Relaxed structures from a DFT study of Al(C2H5)I2 adsorbed on Al-terminated Al3Ta(110)

They can include metastable forms and reference structures, such as a clean host or a free molecule. Learned potentials proposed many of the starting structures, and made any amorphous part.

A slab (Al67C2H5I2Ta18), relaxed in rev-vdW-DF2 with the first 48 atoms held:
94
Lattice="10.8783 0 0 -2.7196 12.8247 0 0 0 27.5" pbc="T T F"
Al 1.36 2.138 6
Al 4.079 2.138 6
Al 6.799 2.138 6
Al 9.518 2.138 6
Al -1.36 6.412 6
Al 1.36 6.412 6
Al 4.079 6.412 6
Al 6.799 6.412 6
Al -1.36 10.687 6
Al 1.36 10.687 6
Al 4.079 10.687 6
Al 6.799 10.687 6
Al 0 0 7.36
Ta 2.72 0 7.36
Al 5.439 0 7.36
Ta 8.159 0 7.36
Ta 0 4.275 7.36
Al 2.72 4.275 7.36
Ta 5.439 4.275 7.36
Al 8.159 4.275 7.36
Al 0 8.55 7.36
Ta 2.72 8.55 7.36
Al 5.439 8.55 7.36
Ta 8.159 8.55 7.36
Al 1.36 2.138 8.72
Al 4.079 2.138 8.72
Al 6.799 2.138 8.72
Al 9.518 2.138 8.72
Al -1.36 6.412 8.72
Al 1.36 6.412 8.72
Al 4.079 6.412 8.72
Al 6.799 6.412 8.72
Al -1.36 10.687 8.72
Al 1.36 10.687 8.72
Al 4.079 10.687 8.72
Al 6.799 10.687 8.72
Ta 0 0 10.079
Al 2.72 0 10.079
Ta 5.439 0 10.079
Al 8.159 0 10.079
Al 0 4.275 10.079
Ta 2.72 4.275 10.079
Al 5.439 4.275 10.079
Ta 8.159 4.275 10.079
Ta 0 8.55 10.079
Al 2.72 8.55 10.079
Ta 5.439 8.55 10.079
Al 8.159 8.55 10.079
Al 1.356 2.139 11.4
Al 4.076 2.14 11.411
Al 6.801 2.133 11.384
Al 9.519 2.133 11.434
Al -1.358 6.41 11.415
Al 1.361 6.409 11.411
Al 4.079 6.413 11.413
Al 6.8 6.415 11.418
Al -1.366 10.685 11.41
Al 1.358 10.684 11.412
Al 4.081 10.691 11.387
Al 6.798 10.689 11.43
Ta 2.709 0 12.782
Ta 0.01 4.264 12.774
Ta 5.44 4.278 12.788
Ta 2.721 8.545 12.782
Ta 8.168 8.555 12.773
Ta 5.418 12.818 12.857
Al 5.407 0.003 12.967
Al 10.87 0.002 13.025
Al 2.725 4.287 12.998
Al 8.17 4.279 13.025
Al 0.004 8.537 13
Al 5.45 8.553 12.998
Al 4.065 2.141 14.049
Al 1.377 2.154 14.025
Al 6.761 2.17 13.981
Al 1.354 6.4 14.05
Al -1.343 10.671 14.038
Al 4.03 10.65 13.993
Al -1.358 6.411 14.055
Al 4.082 6.417 14.057
Al 6.809 6.424 14.062
Al 6.832 10.638 14.148
Al 1.342 10.681 14.053
Al 9.546 2.175 14.16
Al 7.92 0.017 15.637
H 2.747 12.762 16.354
C 6.361 0.373 16.841
H 6.212 1.471 16.809
I 6.328 10.543 16.848
I 9.679 1.853 16.886
C 3.732 12.746 18.3
H 3.775 11.649 18.378
H 7.351 0.321 18.793
H 5.58 0.259 18.884

A slab (Al67C2H5I2Ta18), relaxed in rev-vdW-DF2 with the first 48 atoms held:
94
Lattice="10.8783 0 0 -2.7196 12.8247 0 0 0 27.5" pbc="T T F"
Al 1.36 2.138 6
Al 4.079 2.138 6
Al 6.799 2.138 6
Al 9.518 2.138 6
Al -1.36 6.412 6
Al 1.36 6.412 6
Al 4.079 6.412 6
Al 6.799 6.412 6
Al -1.36 10.687 6
Al 1.36 10.687 6
Al 4.079 10.687 6
Al 6.799 10.687 6
Al 0 0 7.36
Ta 2.72 0 7.36
Al 5.439 0 7.36
Ta 8.159 0 7.36
Ta 0 4.275 7.36
Al 2.72 4.275 7.36
Ta 5.439 4.275 7.36
Al 8.159 4.275 7.36
Al 0 8.55 7.36
Ta 2.72 8.55 7.36
Al 5.439 8.55 7.36
Ta 8.159 8.55 7.36
Al 1.36 2.138 8.72
Al 4.079 2.138 8.72
Al 6.799 2.138 8.72
Al 9.518 2.138 8.72
Al -1.36 6.412 8.72
Al 1.36 6.412 8.72
Al 4.079 6.412 8.72
Al 6.799 6.412 8.72
Al -1.36 10.687 8.72
Al 1.36 10.687 8.72
Al 4.079 10.687 8.72
Al 6.799 10.687 8.72
Ta 0 0 10.079
Al 2.72 0 10.079
Ta 5.439 0 10.079
Al 8.159 0 10.079
Al 0 4.275 10.079
Ta 2.72 4.275 10.079
Al 5.439 4.275 10.079
Ta 8.159 4.275 10.079
Ta 0 8.55 10.079
Al 2.72 8.55 10.079
Ta 5.439 8.55 10.079
Al 8.159 8.55 10.079
Al 1.358 2.134 11.412
Al 4.081 2.141 11.387
Al 6.798 2.139 11.43
Al 9.512 2.135 11.41
Al 1.356 6.415 11.411
Al 4.081 6.408 11.385
Al 6.799 6.408 11.434
Al 9.515 6.414 11.4
Al -1.358 10.684 11.411
Al 1.359 10.687 11.413
Al 4.081 10.69 11.418
Al 6.801 10.684 11.415
Ta 8.168 0.005 12.773
Ta -0.01 4.275 12.782
Ta 8.169 8.539 12.775
Ta 2.72 8.553 12.788
Ta 0.001 12.82 12.782
Ta 5.418 4.268 12.857
Al 5.45 0.002 12.998
Al 2.687 4.277 12.967
Al 8.15 4.277 13.026
Al 0.005 8.562 12.998
Al 5.45 8.553 13.024
Al -2.715 12.812 13
Al 4.03 2.1 13.992
Al 9.535 2.121 14.037
Al -1.343 6.429 14.025
Al 1.345 6.416 14.049
Al 4.041 6.445 13.982
Al -1.366 10.675 14.05
Al 1.342 2.131 14.053
Al 6.832 2.088 14.149
Al 1.362 10.692 14.057
Al 4.089 10.699 14.062
Al 6.8 10.686 14.055
Al 6.826 6.449 14.16
Al 5.197 4.286 15.637
H 2.741 4.205 16.347
C 3.636 4.629 16.843
H 3.493 5.728 16.829
I 6.352 2.001 16.851
I 6.942 6.135 16.888
C 3.72 4.151 18.294
H 3.76 3.053 18.353
H 4.62 4.539 18.798
H 2.848 4.481 18.881

A slab (Al67C2H5I2Ta18), relaxed in rev-vdW-DF2 with the first 48 atoms held:
94
Lattice="10.8783 0 0 -2.7196 12.8247 0 0 0 27.5" pbc="T T F"
Al 1.36 2.138 6
Al 4.079 2.138 6
Al 6.799 2.138 6
Al 9.518 2.138 6
Al -1.36 6.412 6
Al 1.36 6.412 6
Al 4.079 6.412 6
Al 6.799 6.412 6
Al -1.36 10.687 6
Al 1.36 10.687 6
Al 4.079 10.687 6
Al 6.799 10.687 6
Al 0 0 7.36
Ta 2.72 0 7.36
Al 5.439 0 7.36
Ta 8.159 0 7.36
Ta 0 4.275 7.36
Al 2.72 4.275 7.36
Ta 5.439 4.275 7.36
Al 8.159 4.275 7.36
Al 0 8.55 7.36
Ta 2.72 8.55 7.36
Al 5.439 8.55 7.36
Ta 8.159 8.55 7.36
Al 1.36 2.138 8.72
Al 4.079 2.138 8.72
Al 6.799 2.138 8.72
Al 9.518 2.138 8.72
Al -1.36 6.412 8.72
Al 1.36 6.412 8.72
Al 4.079 6.412 8.72
Al 6.799 6.412 8.72
Al -1.36 10.687 8.72
Al 1.36 10.687 8.72
Al 4.079 10.687 8.72
Al 6.799 10.687 8.72
Ta 0 0 10.079
Al 2.72 0 10.079
Ta 5.439 0 10.079
Al 8.159 0 10.079
Al 0 4.275 10.079
Ta 2.72 4.275 10.079
Al 5.439 4.275 10.079
Ta 8.159 4.275 10.079
Ta 0 8.55 10.079
Al 2.72 8.55 10.079
Ta 5.439 8.55 10.079
Al 8.159 8.55 10.079
Al 1.357 2.142 11.393
Al 4.083 2.135 11.413
Al 6.803 2.136 11.397
Al 9.518 2.143 11.43
Al -1.359 6.411 11.43
Al 1.359 6.409 11.389
Al 4.081 6.416 11.407
Al 6.805 6.416 11.414
Al -1.361 10.685 11.418
Al 1.36 10.687 11.413
Al 4.078 10.691 11.411
Al 6.798 10.691 11.414
Ta 8.15 0.013 12.772
Ta 5.45 4.275 12.777
Ta 8.15 8.546 12.772
Ta 2.72 8.552 12.781
Ta 0 12.818 12.79
Ta 0.02 4.285 12.861
Al 2.752 4.27 12.97
Al 8.166 4.274 13.015
Al -0.01 8.547 12.99
Al 5.437 8.564 12.999
Al 2.715 12.811 13
Al 8.15 12.82 13.028
Al 1.398 2.104 13.998
Al 6.779 2.124 14.026
Al 4.101 6.423 14.044
Al 6.784 6.426 14.044
Al 1.407 6.452 14.004
Al 4.093 2.133 14.051
Al 9.49 2.1 14.145
Al 9.482 6.468 14.15
Al -1.369 10.674 14.061
Al 1.361 10.679 14.058
Al 4.086 10.7 14.05
Al 6.796 10.691 14.054
Al 0.176 4.24 15.633
H 3.417 4.423 16.151
I 9.069 2.582 16.831
I -0.713 6.681 16.822
H 1.738 2.692 16.962
C 1.52 3.775 17.04
C 2.827 4.572 17.072
H 2.64 5.654 17.174
H 3.472 4.274 17.915
H 0.976 3.892 17.994

A slab (Al67C2H5I2Ta18), relaxed in rev-vdW-DF2 with the first 48 atoms held:
94
Lattice="10.8783 0 0 -2.7196 12.8247 0 0 0 27.5" pbc="T T F"
Al 1.36 2.138 6
Al 4.079 2.138 6
Al 6.799 2.138 6
Al 9.518 2.138 6
Al -1.36 6.412 6
Al 1.36 6.412 6
Al 4.079 6.412 6
Al 6.799 6.412 6
Al -1.36 10.687 6
Al 1.36 10.687 6
Al 4.079 10.687 6
Al 6.799 10.687 6
Al 0 0 7.36
Ta 2.72 0 7.36
Al 5.439 0 7.36
Ta 8.159 0 7.36
Ta 0 4.275 7.36
Al 2.72 4.275 7.36
Ta 5.439 4.275 7.36
Al 8.159 4.275 7.36
Al 0 8.55 7.36
Ta 2.72 8.55 7.36
Al 5.439 8.55 7.36
Ta 8.159 8.55 7.36
Al 1.36 2.138 8.72
Al 4.079 2.138 8.72
Al 6.799 2.138 8.72
Al 9.518 2.138 8.72
Al -1.36 6.412 8.72
Al 1.36 6.412 8.72
Al 4.079 6.412 8.72
Al 6.799 6.412 8.72
Al -1.36 10.687 8.72
Al 1.36 10.687 8.72
Al 4.079 10.687 8.72
Al 6.799 10.687 8.72
Ta 0 0 10.079
Al 2.72 0 10.079
Ta 5.439 0 10.079
Al 8.159 0 10.079
Al 0 4.275 10.079
Ta 2.72 4.275 10.079
Al 5.439 4.275 10.079
Ta 8.159 4.275 10.079
Ta 0 8.55 10.079
Al 2.72 8.55 10.079
Ta 5.439 8.55 10.079
Al 8.159 8.55 10.079
Al 1.359 2.138 11.419
Al 4.081 2.138 11.42
Al 6.798 2.135 11.394
Al 9.519 2.135 11.395
Al -1.357 6.412 11.413
Al 1.358 6.409 11.41
Al 4.08 6.413 11.414
Al 6.797 6.415 11.418
Al -1.359 10.684 11.399
Al 1.358 10.683 11.398
Al 4.08 10.694 11.42
Al 6.798 10.694 11.42
Ta 0.003 4.278 12.786
Ta 5.437 4.279 12.789
Ta 2.711 8.559 12.771
Ta 8.166 8.565 12.771
Ta 0.001 12.819 12.778
Ta 8.158 -0.001 12.864
Al 2.72 4.276 13.012
Al 8.159 4.297 13.015
Al -0.001 8.535 12.992
Al 5.44 8.567 13.038
Al -2.708 12.8 12.984
Al 2.708 12.8 12.983
Al 6.764 2.171 14.003
Al 9.555 2.171 14.003
Al 1.363 6.424 14.049
Al -1.337 10.677 14.035
Al 1.338 10.675 14.035
Al 1.371 2.132 14.061
Al 4.067 2.132 14.061
Al 4.077 6.427 14.053
Al 6.802 6.429 14.059
Al 9.514 6.427 14.054
Al 4.038 10.648 14.122
Al 6.839 10.652 14.123
Al 5.433 12.809 15.654
H 7.279 2.099 16.756
H 9.039 2.081 16.771
I 3.443 11.142 16.801
I 7.423 11.146 16.804
C 8.151 1.456 17.008
C 8.134 1.127 18.501
H 9.011 0.526 18.787
H 7.238 0.55 18.773
H 8.142 2.038 19.12
